Relaxed surfaces of Cu2CdSiSe4 (I-42m)

Miller indices refer to the conventional cell with roughly a = 5.7 Å, c = 10.9 Å. A slab's termination, or an adsorbate's site, needn't be the most stable one. Unless it was free, the lattice is the bulk crystal's, which may come from another functional.

A (001) slab (2 Cd, 4 Cu, 8 Se and 2 Si atoms), relaxed in RPBE with the first 11 atoms held:
16
Lattice="5.8558 0 0 0 5.8558 0 0 0 25.5706" pbc="T T F"
Cu 0 2.928 7.097
Se 4.463 1.131 7.236
Se 1.393 4.725 7.236
Cd 2.928 2.928 8.661
Si 0 0 8.755
Se 1.3 1.318 10.202
Se 4.556 4.537 10.202
Cu 2.928 0 11.527
Cu 0 2.928 11.543
Se 4.228 1.61 12.868
Se 1.628 4.246 12.868
Si 2.935 2.935 14.319
Cd 0.006 0.003 14.405
Se 1.545 1.802 15.84
Se 4.331 4.065 15.839
Cu 2.943 0.011 15.977
